Relaxed structures from a DFT study of these cases:
- perovskite BaTiO3 with 2 Zr for Ti in 8 formula units; one quasi-random cell, stress-free
- perovskite BaZrO3; stress-free

They can include metastable forms, forms that only their symmetry keeps from distorting, and reference structures, such as a clean host or a free molecule. Many lattices were held, and may come from another functional. Learned potentials proposed many of the starting structures, and made any amorphous part.

A crystal, started in the perovskite structure (Ba4Ti3ZrO12), loosely relaxed in PBEsol with the lattice free:
{"group": "Pc", "cell": {"a": 8.043, "b": 8.033, "c": 8.219, "beta": 90.2}, "sites": [["Ba", "2a", 0.5016, 0.2437, 0.5067], ["Ba", "2a", 0.5017, 0.2462, 0.0063], ["Ba", "2a", 0.9923, 0.2471, 0.0064], ["Ba", "2a", 0.9926, 0.2449, 0.5076], ["O", "2a", 0.0037, 0.0028, 0.2477], ["O", "2a", 0.2501, 0.4999, 0.9985], ["O", "2a", 0.2503, 0.0001, 0.4891], ["O", "2a", 0.2534, 0.2386, 0.7445], ["O", "2a", 0.2538, 0.2413, 0.2446], ["O", "2a", 0.5085, 0.0026, 0.2475], ["O", "2a", 0.5104, 0.4958, 0.7445], ["O", "2a", 0.7498, 0.4996, 0.489], ["O", "2a", 0.7517, 0.0002, 0.9908], ["O", "2a", 0.7519, 0.2541, 0.2475], ["O", "2a", 0.7521, 0.2416, 0.7475], ["O", "2a", 0.9904, 0.4958, 0.7448], ["Ti", "2a", 0.2379, 0.0008, 0.2674], ["Ti", "2a", 0.7404, 0.0081, 0.7651], ["Ti", "2a", 0.7488, 0.49, 0.2674], ["Zr", "2a", 0.2491, 0.4992, 0.7507]]}

A crystal, started in the perovskite structure (Ba4Ti3ZrO12), loosely relaxed in PBEsol with the lattice free:
{"group": "Cmc2_1", "cell": {"a": 11.359, "b": 11.367, "c": 8.224}, "sites": [["Ba", "4a", 0, 0.2533, 0.0165], ["Ba", "4a", 0, 0.2555, 0.518], ["Ba", "8b", 0.2452, 0.4987, 0.017], ["O", "4a", 0, 0.0001, 0.0087], ["O", "4a", 0, 0.4997, 0.0009], ["O", "8b", 0.1221, 0.3807, 0.7577], ["O", "8b", 0.1257, 0.3715, 0.2578], ["O", "8b", 0.1286, 0.1328, 0.7547], ["O", "8b", 0.1315, 0.1271, 0.2548], ["O", "8b", 0.2498, 0.2501, 0.4992], ["Ti", "4a", 0, 0.4918, 0.7756], ["Ti", "8b", 0.2445, 0.2547, 0.2778], ["Zr", "4a", 0, 0.0008, 0.7609]]}

A crystal, started in the perovskite structure (Ba4Ti3ZrO12), relaxed in PBEsol with the lattice free:
{"group": "Cm", "cell": {"a": 11.377, "b": 11.367, "c": 4.107, "beta": 90.27}, "sites": [["Ba", "2a", 0.0014, 0, 0.014], ["Ba", "2a", 0.4928, 0, 0.0159], ["Ba", "4b", 0.2461, 0.2452, 0.0144], ["O", "2a", 0.2495, 0.5, 0.9985], ["O", "2a", 0.2511, 0, 0.9832], ["O", "4b", 0.1213, 0.3684, 0.4911], ["O", "4b", 0.1296, 0.1218, 0.4964], ["O", "4b", 0.3773, 0.1259, 0.4968], ["O", "4b", 0.3813, 0.3715, 0.4905], ["O", "4b", 0.4995, 0.2503, 0.9798], ["Ti", "2a", 0.2399, 0, 0.5312], ["Ti", "4b", 0.4929, 0.2447, 0.5359], ["Zr", "2a", 0.2485, 0.5, 0.5027]]}

A crystal, started in the perovskite structure (Ba4Ti3ZrO12), relaxed in r2SCAN+rVV10 with the lattice free:
{"group": "Cm", "cell": {"a": 11.417, "b": 11.407, "c": 4.12, "beta": 90.26}, "sites": [["Ba", "2a", 0.0015, 0, 0.0128], ["Ba", "2a", 0.4931, 0, 0.0144], ["Ba", "4b", 0.2463, 0.2454, 0.013], ["O", "2a", 0.2493, 0.5, 0.9989], ["O", "2a", 0.2511, 0, 0.9819], ["O", "4b", 0.121, 0.3685, 0.4927], ["O", "4b", 0.1298, 0.1214, 0.4969], ["O", "4b", 0.3774, 0.1262, 0.4973], ["O", "4b", 0.3811, 0.3713, 0.4921], ["O", "4b", 0.4994, 0.2503, 0.9787], ["Ti", "2a", 0.2398, 0, 0.5312], ["Ti", "4b", 0.4928, 0.2445, 0.536], ["Zr", "2a", 0.2486, 0.5, 0.5026]]}

A crystal, started in the perovskite structure (Ba4Ti3ZrO12), relaxed in LDA with the lattice free:
{"group": "Cm", "cell": {"a": 11.276, "b": 11.27, "c": 4.059, "beta": 90.19}, "sites": [["Ba", "2a", 0.002, 0, 0.0124], ["Ba", "2a", 0.4928, 0, 0.0143], ["Ba", "4b", 0.2465, 0.2451, 0.013], ["O", "2a", 0.2493, 0.5, 0.9988], ["O", "2a", 0.2508, 0, 0.9867], ["O", "4b", 0.121, 0.3683, 0.4912], ["O", "4b", 0.1287, 0.1223, 0.4974], ["O", "4b", 0.3764, 0.1254, 0.4976], ["O", "4b", 0.3812, 0.3714, 0.4906], ["O", "4b", 0.4994, 0.2503, 0.9832], ["Ti", "2a", 0.2414, 0, 0.5277], ["Ti", "4b", 0.4939, 0.2455, 0.5333], ["Zr", "2a", 0.2487, 0.5, 0.5023]]}
